Relaxed crystal structures

Au6AlSi (Fm-3m), relaxed in r2SCAN:
{"group": "Fm-3m", "cell": {"a": 8.159}, "sites": [["Au", "24d", 0, 0.25, 0.25], ["Al", "4a", 0, 0, 0], ["Si", "4b", 0.5, 0.5, 0.5]]}

Au6AlSi (Pmc21), relaxed in r2SCAN:
{"group": "Pmc2_1", "cell": {"a": 7.453, "b": 6.489, "c": 5.954}, "sites": [["Al", "2a", 0, 0.2704, 0.898], ["Si", "2b", 0.5, 0.1562, 0.2401], ["Au", "2a", 0, 0.6631, -0.0259], ["Au", "2b", 0.5, 0.7676, 1.1398], ["Au", "4c", 0.1873, 0.0132, 0.161], ["Au", "4c", 0.3045, 0.4141, 1.0456]]}

Au6AlSi (I-42m), relaxed in r2SCAN:
{"group": "I-42m", "cell": {"a": 5.504, "c": 19.719}, "sites": [["Al", "4c", 0, 0.5, 0], ["Si", "4e", 0, 0, 0.1838], ["Au", "8i", 0.318, 0.318, 0.0899], ["Au", "8i", 0.1861, 0.1861, -0.0814], ["Au", "8i", 0.1847, 0.1847, 0.2832]]}

Au6AlSi (C2), relaxed in r2SCAN:
{"group": "I2", "cell": {"a": 10.924, "b": 4.559, "c": 12.036, "beta": 104.76}, "sites": [["Au", "4c", 0.0789, 0.2188, 0.1078], ["Au", "4c", 0.9174, 0.7191, 0.083], ["Au", "4c", 0.0492, 1.036, 0.3947], ["Au", "4c", 0.6901, 0.0581, 0.0032], ["Au", "4c", 0.2235, 0.7205, 0.1761], ["Au", "4c", 0.8507, 0.2391, 0.2244], ["Al", "4c", 0.0578, 0.5541, 0.2864], ["Si", "4c", 0.6947, 0.5642, 0.0956]]}

Au6AlSi (Pmn21), relaxed in r2SCAN:
{"group": "Pmn2_1", "cell": {"a": 7.303, "b": 5.728, "c": 6.757}, "sites": [["Au", "2a", 0, 0.2339, 0], ["Au", "2a", 0, 0.7514, 0.1731], ["Au", "4b", 0.194, 0.9422, 0.7206], ["Au", "4b", 0.1962, 0.4598, 0.4648], ["Al", "2a", 0, 0.0868, 0.4234], ["Si", "2a", 0, 0.576, 0.7618]]}

Au6AlSi (P-1), relaxed in r2SCAN:
{"group": "P-1", "cell": {"a": 5.822, "b": 6.466, "c": 7.814, "alpha": 87.84, "beta": 82.81, "gamma": 77.55}, "sites": [["Au", "2i", 0.0191, 0.0313, 0.322], ["Au", "2i", 0.1977, 0.5907, 0.1962], ["Au", "2i", 0.2167, 0.3547, 0.5178], ["Au", "2i", 0.2953, 0.5993, 0.7977], ["Au", "2i", 0.4145, 0.2265, 0.9914], ["Au", "2i", 0.4794, 0.989, 0.6877], ["Al", "2i", 0.3216, 0.7241, 0.4729], ["Si", "2i", 0.0218, 0.1753, 0.0091]]}

Au6AlSi (P2/c), relaxed in r2SCAN:
{"group": "P2/n", "cell": {"a": 11.618, "b": 4.684, "c": 11.119, "beta": 104.42}, "sites": [["Al", "4g", 0.3241, 0.9215, 0.0562], ["Si", "4g", 0.485, 0.4273, 0.3658], ["Au", "4g", 0.3319, 0.4348, 0.165], ["Au", "4g", 0.4415, 0.9248, 0.2863], ["Au", "4g", 0.5362, 0.2417, 0.0775], ["Au", "4g", 0.3692, 0.2286, 0.5027], ["Au", "4g", 0.6721, 0.7305, 0.1353], ["Au", "4g", 0.3217, 0.7582, 0.6574]]}

Au6AlSi (C2), relaxed in r2SCAN:
{"group": "C2", "cell": {"a": 12.34, "b": 8.766, "c": 7.796, "beta": 93.17}, "sites": [["Al", "2a", 0, 0.66, 0], ["Al", "4c", 0.3328, 0.6456, -0.077], ["Si", "2b", 0, 0.3546, 0.5], ["Si", "4c", 0.1504, 0.8353, 0.4686], ["Au", "2a", 0, -0.0251, 0], ["Au", "2b", 0, 0.0126, 0.5], ["Au", "4c", 0.3348, -0.0322, 0.9787], ["Au", "4c", 0.3162, -0.0238, 0.3762], ["Au", "4c", 0.0084, 0.3022, 0.8209], ["Au", "4c", 0.1448, 0.7532, 0.7854], ["Au", "4c", 0.8227, 0.8012, 0.8538], ["Au", "4c", 0.9445, 0.6031, 0.6607], ["Au", "4c", 0.8326, 0.2199, 0.5921], ["Au", "4c", 0.1639, 0.074, 0.7523]]}

Au6AlSi (P21), relaxed in r2SCAN:
{"group": "P2_1", "cell": {"a": 7.253, "b": 5.528, "c": 7.199, "beta": 85.38}, "sites": [["Al", "2a", 0.6122, 0.69, 0.4563], ["Si", "2a", 0.7443, 0.2132, 0.9289], ["Au", "2a", 0.173, 0.0775, 0.2831], ["Au", "2a", 0.4094, 0.0754, 0.8991], ["Au", "2a", 0.0708, 0.3622, 0.9668], ["Au", "2a", 0.3878, 0.5781, 0.7509], ["Au", "2a", 0.1011, 0.9596, 0.6651], ["Au", "2a", 0.27, 0.5802, 0.3939]]}

Au6AlSi (C2/c), relaxed in r2SCAN:
{"group": "C2/c", "cell": {"a": 14.022, "b": 4.578, "c": 18.167, "beta": 95.44}, "sites": [["Au", "8f", 0.8432, 0.7641, 0.9847], ["Au", "8f", 0.249, 0.2328, 0.4176], ["Au", "8f", 0.4734, 0.5577, 0.3288], ["Au", "8f", 0.0958, 0.5754, 0.3391], ["Au", "8f", 0.9496, 0.2515, 0.0227], ["Au", "8f", 0.2885, 0.7548, 0.3139], ["Al", "8f", 0.4221, 0.0761, 0.3853], ["Si", "8f", 0.1462, 0.0805, 0.2999]]}

Au6AlSi (P-1), relaxed in r2SCAN:
{"group": "P-1", "cell": {"a": 6.688, "b": 6.689, "c": 7.442, "alpha": 90.64, "beta": 105.14, "gamma": 114.36}, "sites": [["Au", "2i", 0.1447, 0.36, 0.07], ["Au", "2i", 0.208, 0.6566, 0.7755], ["Au", "2i", 0.2307, 0.0036, 0.5433], ["Au", "2i", 0.2497, 0.4438, 0.4666], ["Au", "2i", 0.2927, 0.8066, 0.2415], ["Au", "2i", 0.3404, 0.1006, 0.9387], ["Al", "2i", 0.4086, 0.2275, 0.2937], ["Si", "2i", 0.1013, 0.2522, 0.7311]]}
